Relaxed structures: P63mc AlN(10-10) on Fm-3m GeTe(100)

6 cells of AlN(10-10) on 5 of GeTe(100), with [1-210] along [001]; the film is strained by −0.4% and −4.2% in the plane and +1.4% along its normal. The learned potential PET-MAD placed the film on the substrate, for up to three pairs of terminations. DFT then relaxed up to 6 Å on each side of the interface, with the rest of the substrate held and the rest of the film rigid, and the same atoms of each slab alone.

The strained slab of P63mc AlN(10-10) alone (84 Al and 84 N atoms), relaxed in r2SCAN+rVV10:
168
Lattice="4.2036 4.2036 0 -12.6107 8.4071 0 0 0 30.72" pbc="T T F"
N -3.693 2.999 6.717
N -1.591 5.101 6.717
N -7.196 6.502 6.717
N -5.094 8.604 6.717
N -10.698 10.005 6.717
N -8.597 12.107 6.717
Al -2.466 1.773 6.951
Al -0.365 3.875 6.951
Al -5.969 5.276 6.95
Al -3.867 7.378 6.95
Al -9.472 8.779 6.951
Al -7.37 10.881 6.951
Al 0.448 0.961 7.559
Al 2.549 3.063 7.559
Al -3.055 4.464 7.559
Al -8.66 5.865 7.559
Al -0.954 6.566 7.559
Al -6.558 7.967 7.559
N -0.882 2.29 7.66
N 1.22 4.392 7.66
N -4.385 5.793 7.66
N -9.989 7.194 7.66
N -2.283 7.895 7.66
N -7.887 9.296 7.66
N -2.652 4.062 9.421
N -0.55 6.164 9.421
N -6.155 7.565 9.421
N -11.76 8.966 9.421
N -4.053 9.667 9.421
N -9.658 11.068 9.421
Al -1.33 2.739 9.478
Al 0.772 4.841 9.478
Al -4.833 6.242 9.478
Al -10.438 7.643 9.478
Al -2.731 8.344 9.478
Al -8.336 9.745 9.478
Al 1.489 2.022 10.36
Al -4.116 3.424 10.36
N 0.154 3.357 10.392
Al 3.591 4.124 10.36
N -5.45 4.758 10.392
Al -2.014 5.526 10.36
N 2.256 5.459 10.392
Al -7.619 6.927 10.36
N -3.349 6.86 10.392
N -8.953 8.261 10.392
Al -5.517 9.028 10.36
N -6.852 10.363 10.392
Al -2.372 1.681 12.171
N -3.702 3.01 12.155
Al -0.27 3.782 12.171
N -1.601 5.112 12.155
Al -5.875 5.183 12.171
N -7.205 6.513 12.155
Al -3.773 7.285 12.171
N -5.103 8.615 12.155
Al -9.378 8.686 12.171
N -10.708 10.016 12.155
Al -7.276 10.788 12.171
N -8.606 12.118 12.155
Al 0.431 0.979 13.1
N -0.9 2.31 13.117
Al 2.532 3.081 13.1
N 1.202 4.412 13.117
Al -3.072 4.482 13.1
N -4.403 5.813 13.117
Al -8.677 5.883 13.1
Al -0.971 6.584 13.1
N -10.008 7.214 13.117
N -2.301 7.915 13.117
Al -6.575 7.985 13.1
N -7.906 9.316 13.117
Al -1.321 2.731 14.896
N -2.651 4.061 14.879
Al 0.781 4.833 14.896
Al -4.824 6.234 14.896
N -0.55 6.163 14.879
Al -10.429 7.636 14.896
N -6.154 7.564 14.879
Al -2.722 8.336 14.896
N -11.759 8.966 14.879
Al -8.327 9.737 14.896
N -4.053 9.666 14.879
N -9.657 11.067 14.879
Al 1.482 2.03 15.825
Al -4.123 3.431 15.825
N 0.151 3.361 15.841
Al 3.583 4.132 15.825
N -5.454 4.762 15.841
Al -2.022 5.533 15.825
N 2.253 5.463 15.841
Al -7.626 6.934 15.825
N -3.352 6.864 15.841
N -8.957 8.265 15.841
Al -5.524 9.036 15.825
N -6.855 10.367 15.841
Al -2.372 1.681 17.62
N -3.702 3.01 17.603
Al -0.27 3.782 17.62
N -1.601 5.112 17.603
Al -5.875 5.183 17.62
N -7.205 6.513 17.603
Al -3.773 7.285 17.62
N -5.103 8.615 17.603
Al -9.378 8.686 17.62
N -10.708 10.016 17.603
Al -7.276 10.788 17.62
N -8.606 12.118 17.603
Al 0.431 0.979 18.549
Al 2.532 3.081 18.549
Al -3.072 4.482 18.549
Al -8.677 5.883 18.549
Al -0.971 6.584 18.549
Al -6.575 7.985 18.549
N -0.9 2.31 18.565
N 1.202 4.412 18.565
N -4.403 5.813 18.565
N -10.008 7.214 18.565
N -2.301 7.915 18.565
N -7.906 9.316 18.565
N -2.647 4.056 20.328
N -0.546 6.158 20.328
N -6.15 7.559 20.328
N -11.755 8.96 20.328
N -4.049 9.661 20.328
N -9.653 11.062 20.328
Al -1.315 2.724 20.351
Al 0.787 4.826 20.351
Al -4.818 6.227 20.351
Al -10.422 7.628 20.351
Al -2.716 8.329 20.351
Al -8.321 9.73 20.351
Al 1.47 2.04 21.232
Al -4.134 3.442 21.232
Al 3.572 4.142 21.232
Al -2.033 5.543 21.232
Al -7.637 6.945 21.232
Al -5.535 9.046 21.232
N 0.15 3.362 21.287
N -5.455 4.763 21.287
N 2.251 5.464 21.287
N -3.353 6.865 21.287
N -8.958 8.266 21.287
N -6.856 10.368 21.287
Al -2.356 1.661 23.145
N -3.685 2.991 23.056
Al -0.254 3.763 23.145
N -1.583 5.092 23.056
Al -5.859 5.165 23.145
N -7.188 6.494 23.056
Al -3.757 7.266 23.145
N -5.086 8.595 23.056
Al -9.362 8.668 23.145
N -10.691 9.996 23.056
Al -7.26 10.769 23.145
N -8.589 12.098 23.056
Al 0.337 1.071 23.761
Al 2.439 3.173 23.761
Al -3.166 4.574 23.761
Al -8.771 5.975 23.761
Al -1.064 6.676 23.761
Al -6.669 8.077 23.761
N -0.892 2.297 23.984
N 1.21 4.399 23.984
N -4.394 5.8 23.984
N -9.999 7.201 23.984
N -2.293 7.902 23.984
N -7.898 9.303 23.984
